Relaxed surfaces of OsV2S6 (P63/mcm)

Miller indices refer to the conventional cell with roughly a = 5.4 Å, c = 12.3 Å. A slab's termination, or an adsorbate's site, needn't be the most stable one. Unless it was free, the lattice is the bulk crystal's, which may come from another functional.

A (0001) slab (2 Os, 12 S and 4 V atoms), relaxed in r2SCAN+rVV10:
18
Lattice="5.4089 0 0 -2.7045 4.6842 0 0 0 23.7304" pbc="T T F"
S 3.589 0 7.275
S 0.91 1.577 7.275
S -1.794 3.108 7.275
Os 0 0 8.772
V 2.704 1.561 8.772
V 0 3.123 8.772
S 3.585 0 10.267
S 0.912 1.579 10.267
S -1.793 3.105 10.267
S 1.823 0 13.463
S -0.912 1.579 13.463
S 1.793 3.105 13.463
Os 0 0 14.958
V 2.704 1.561 14.958
V 0 3.123 14.958
S 1.82 0 16.455
S -0.91 1.577 16.455
S 1.794 3.108 16.455
